Relaxed structures: R-3m CdCl2(0001) on P-3m1 AgScSe2(0001)

2 cells of CdCl2(0001) on 2 of AgScSe2(0001), with [1-210] along [2-1-10]; the film is strained by +1.2% and +1.2% in the plane and −1.0% along its normal. The learned potential PET-MAD placed the film on the substrate, for up to three pairs of terminations. DFT then relaxed up to 6 Å on each side of the interface, with the rest of the substrate held and the rest of the film rigid, and the same atoms of each slab alone.

The interface (8 Ag, 8 Cd, 16 Cl, 8 Sc and 16 Se atoms), relaxed in r2SCAN+rVV10:
56
Lattice="-1.9425 3.3646 0 -5.8276 -3.3646 0 0 0 61.44" pbc="T T F"
Ag -0.022 -0.001 6.895
Se -5.79 -1.094 8.222
Se -1.976 -1.135 8.225
Sc -3.844 0.032 9.727
Sc -0.037 -0.017 9.818
Se -3.878 -2.237 11.257
Se -1.942 1.124 11.328
Ag -3.885 0 13.057
Ag 0 0 13.057
Se -5.828 -1.122 14.815
Se -1.943 -1.122 14.815
Sc -3.885 0 16.352
Sc 0 0 16.352
Se -3.885 -2.243 17.89
Se -1.943 1.121 17.89
Ag -3.885 0 19.648
Ag 0 0 19.648
Se -5.828 -1.122 21.406
Se -1.943 -1.122 21.406
Sc -3.885 0 22.944
Sc 0 0 22.944
Se -3.885 -2.243 24.481
Se -1.943 1.121 24.481
Ag -3.885 0 26.239
Ag 0 0 26.239
Se -5.837 -1.126 28.016
Se -1.94 -1.119 27.952
Sc -3.857 0.017 29.469
Sc -0.037 -0.02 29.566
Se -3.915 -2.259 31.042
Se -1.917 1.137 31.066
Ag -3.866 0.012 32.447
Cl -5.699 -1.051 34.472
Cl -3.782 2.298 34.467
Cd -5.723 1.178 35.909
Cd -1.821 1.187 35.877
Cl -7.664 0.057 37.298
Cl -3.766 0.065 37.297
Cl -5.713 1.183 40.215
Cl -1.828 1.183 40.215
Cd -7.657 0.062 41.632
Cd -3.771 0.062 41.632
Cl -5.714 -1.058 43.048
Cl -3.771 2.306 43.048
Cl -7.656 0.061 45.949
Cl -3.771 0.061 45.949
Cd -5.714 -1.059 47.365
Cd -3.771 2.305 47.365
Cl -5.714 1.185 48.782
Cl -1.829 1.185 48.782
Cl -5.721 -1.065 51.74
Cl -3.778 2.299 51.74
Cd -5.721 1.179 53.153
Cd -1.836 1.179 53.153
Cl -7.664 0.058 54.57
Cl -3.779 0.058 54.57

The strained slab of R-3m CdCl2(0001) alone (8 Cd and 16 Cl atoms), relaxed in r2SCAN+rVV10:
24
Lattice="-1.9425 3.3646 0 -5.8276 -3.3646 0 0 0 33.6" pbc="T T F"
Cl -5.716 -1.067 6.737
Cl -3.773 2.292 6.732
Cd -1.828 1.174 8.15
Cd -5.715 1.174 8.16
Cl -7.662 0.057 9.572
Cl -3.771 0.054 9.573
Cl -5.712 1.183 12.513
Cl -1.827 1.183 12.513
Cd -7.655 0.062 13.93
Cd -3.77 0.062 13.93
Cl -5.713 -1.058 15.346
Cl -3.77 2.306 15.346
Cl -7.655 0.061 18.247
Cl -3.77 0.061 18.247
Cd -5.713 -1.059 19.664
Cd -3.77 2.305 19.664
Cl -5.713 1.185 21.08
Cl -1.828 1.185 21.08
Cl -5.72 -1.065 24.038
Cl -3.777 2.299 24.038
Cd -5.72 1.179 25.451
Cd -1.835 1.179 25.451
Cl -7.663 0.058 26.868
Cl -3.778 0.058 26.868
